Relaxed structures: CsCrTe2

Hydrostatic pressure was applied to CsCrTe2. The atoms and the lattice relaxed at each pressure.

CsCrTe2 (R3m), spin-polarized, relaxed in LDA (GPAW):
{"group": "R3m", "cell": {"a": 4.056, "c": 24.977}, "sites": [["Cr", "3a", 0, 0, 0.832], ["Cs", "3a", 0, 0, 0.0003], ["Te", "3a", 0, 0, 0.2205], ["Te", "3a", 0, 0, 0.4443]]}

CsCrTe2 (R3m), spin-polarized, relaxed in SCAN (GPAW):
{"group": "R3m", "cell": {"a": 4.175, "c": 25.819}, "sites": [["Cr", "3a", 0, 0, 0.1678], ["Cs", "3a", 0, 0, 0], ["Te", "3a", 0, 0, 0.5556], ["Te", "3a", 0, 0, 0.7795]]}

CsCrTe2 (R3m), at 0.5 GPa, spin-polarized, relaxed in PBEsol (VASP):
{"group": "R3m", "cell": {"a": 4.107, "c": 25.201}, "sites": [["Cr", "3a", 0, 0, 0.8321], ["Cs", "3a", 0, 0, 0.0002], ["Te", "3a", 0, 0, 0.2206], ["Te", "3a", 0, 0, 0.4442]]}

CsCrTe2 (R3m), at 0.5 GPa, spin-polarized, relaxed in LDA (GPAW):
{"group": "R3m", "cell": {"a": 4.04, "c": 24.889}, "sites": [["Cr", "3a", 0, 0, 0.168], ["Cs", "3a", 0, 0, 0.9997], ["Te", "3a", 0, 0, 0.5559], ["Te", "3a", 0, 0, 0.7792]]}

CsCrTe2 (R3m), at 0.5 GPa, spin-polarized, relaxed in SCAN (GPAW):
{"group": "R3m", "cell": {"a": 4.155, "c": 25.711}, "sites": [["Cr", "3a", 0, 0, 0.8322], ["Cs", "3a", 0, 0, 0], ["Te", "3a", 0, 0, 0.2208], ["Te", "3a", 0, 0, 0.4441]]}

CsCrTe2 (R3m), at 1 GPa, spin-polarized, relaxed in PBEsol (VASP):
{"group": "R3m", "cell": {"a": 4.089, "c": 25.106}, "sites": [["Cr", "3a", 0, 0, 0.1679], ["Cs", "3a", 0, 0, 0.9998], ["Te", "3a", 0, 0, 0.5561], ["Te", "3a", 0, 0, 0.7791]]}

CsCrTe2 (R3m), at 1 GPa, spin-polarized, relaxed in LDA (GPAW):
{"group": "R3m", "cell": {"a": 4.024, "c": 24.808}, "sites": [["Cr", "3a", 0, 0, 0.168], ["Cs", "3a", 0, 0, 0.9998], ["Te", "3a", 0, 0, 0.5562], ["Te", "3a", 0, 0, 0.779]]}

CsCrTe2 (R3m), at 1 GPa, spin-polarized, relaxed in SCAN (GPAW):
{"group": "R3m", "cell": {"a": 4.136, "c": 25.612}, "sites": [["Cr", "3a", 0, 0, 0.1678], ["Cs", "3a", 0, 0, 0], ["Te", "3a", 0, 0, 0.5561], ["Te", "3a", 0, 0, 0.779]]}

CsCrTe2 (R3m), at 1.5 GPa, spin-polarized, relaxed in PBEsol (VASP):
{"group": "R3m", "cell": {"a": 4.071, "c": 25.019}, "sites": [["Cr", "3a", 0, 0, 0.8321], ["Cs", "3a", 0, 0, 0.0002], ["Te", "3a", 0, 0, 0.2212], ["Te", "3a", 0, 0, 0.4437]]}

CsCrTe2 (R3m), at 1.5 GPa, spin-polarized, relaxed in LDA (GPAW):
{"group": "R3m", "cell": {"a": 4.009, "c": 24.732}, "sites": [["Cr", "3a", 0, 0, 0.168], ["Cs", "3a", 0, 0, 0.9998], ["Te", "3a", 0, 0, 0.5564], ["Te", "3a", 0, 0, 0.7788]]}

CsCrTe2 (R3m), at 1.5 GPa, spin-polarized, relaxed in SCAN (GPAW):
{"group": "R3m", "cell": {"a": 4.118, "c": 25.52}, "sites": [["Cr", "3a", 0, 0, 0.1678], ["Cs", "3a", 0, 0, 0], ["Te", "3a", 0, 0, 0.5563], ["Te", "3a", 0, 0, 0.7788]]}

CsCrTe2 (R3m), at 2 GPa, spin-polarized, relaxed in PBEsol (VASP):
{"group": "R3m", "cell": {"a": 4.055, "c": 24.937}, "sites": [["Cr", "3a", 0, 0, 0.1679], ["Cs", "3a", 0, 0, 0.9998], ["Te", "3a", 0, 0, 0.5565], ["Te", "3a", 0, 0, 0.7786]]}

CsCrTe2 (R3m), at 2 GPa, spin-polarized, relaxed in LDA (GPAW):
{"group": "R3m", "cell": {"a": 3.995, "c": 24.663}, "sites": [["Cr", "3a", 0, 0, 0.168], ["Cs", "3a", 0, 0, 0.9998], ["Te", "3a", 0, 0, 0.5566], ["Te", "3a", 0, 0, 0.7785]]}

CsCrTe2 (R3m), at 2 GPa, spin-polarized, relaxed in SCAN (GPAW):
{"group": "R3m", "cell": {"a": 4.101, "c": 25.433}, "sites": [["Cr", "3a", 0, 0, 0.1678], ["Cs", "3a", 0, 0, 0], ["Te", "3a", 0, 0, 0.5565], ["Te", "3a", 0, 0, 0.7786]]}
